Relaxed structures: F-43m GaAs(110) on P42/mnm GeO2(110)

3 cells of GaAs(110) on 4 of GeO2(110), with [001] along [001]; the film is strained by +3.8% and +1.8% in the plane and −1.1% along its normal. The learned potential PET-MAD placed the film on the substrate, for up to three pairs of terminations. DFT then relaxed up to 6 Å on each side of the interface, with the rest of the substrate held and the rest of the film rigid, and the same atoms of each slab alone.

The strained slab of F-43m GaAs(110) alone (36 As and 36 Ga atoms), relaxed in r2SCAN+rVV10:
72
Lattice="5.7505 0 0 0 12.4438 0 0 0 35.84" pbc="T T F"
As 3.362 2.07 6.849
As 3.362 6.219 6.849
As 3.361 10.366 6.848
Ga 4.531 4.146 7.494
Ga 4.532 8.294 7.493
Ga 4.532 12.441 7.494
As 0.668 0.001 9.031
Ga 2.072 2.075 8.957
As 0.668 4.149 9.031
Ga 2.072 6.223 8.957
As 0.668 8.297 9.031
Ga 2.072 10.371 8.957
Ga 4.928 0.004 11.015
As 3.509 2.078 10.993
Ga 4.928 4.152 11.015
As 3.509 6.226 10.993
Ga 4.928 8.3 11.015
As 3.508 10.374 10.993
As 0.655 0.004 12.98
Ga 2.062 2.077 12.98
As 0.655 4.152 12.98
Ga 2.062 6.225 12.98
As 0.655 8.3 12.98
Ga 2.062 10.373 12.98
Ga 4.937 0.003 14.956
As 3.53 2.078 14.956
Ga 4.937 4.151 14.956
As 3.53 6.226 14.956
Ga 4.937 8.299 14.956
As 3.53 10.373 14.956
As 0.655 0.004 16.932
Ga 2.062 2.077 16.932
As 0.655 4.152 16.932
Ga 2.062 6.225 16.932
As 0.655 8.3 16.932
Ga 2.062 10.373 16.932
Ga 4.937 0.003 18.908
As 3.53 2.078 18.907
Ga 4.937 4.151 18.908
As 3.53 6.226 18.907
Ga 4.937 8.299 18.908
As 3.53 10.373 18.907
As 0.655 0.004 20.883
Ga 2.062 2.077 20.884
As 0.655 4.152 20.883
Ga 2.062 6.225 20.884
As 0.655 8.3 20.883
Ga 2.062 10.373 20.884
Ga 4.937 0.003 22.86
As 3.53 2.078 22.859
Ga 4.937 4.151 22.86
As 3.53 6.226 22.859
Ga 4.937 8.299 22.86
As 3.53 10.373 22.859
As 0.63 0.004 24.846
Ga 2.05 2.078 24.824
As 0.63 4.152 24.846
Ga 2.05 6.226 24.824
As 0.63 8.3 24.846
Ga 2.05 10.374 24.824
As 3.545 2.075 26.808
As 3.545 6.223 26.808
As 3.545 10.37 26.808
Ga 4.948 0.001 26.884
Ga 4.948 4.149 26.884
Ga 4.948 8.297 26.884
Ga 1.658 2.072 28.347
Ga 1.658 6.22 28.347
Ga 1.658 10.368 28.347
As 0.492 4.144 28.991
As 0.492 8.292 28.991
As 0.492 12.44 28.991
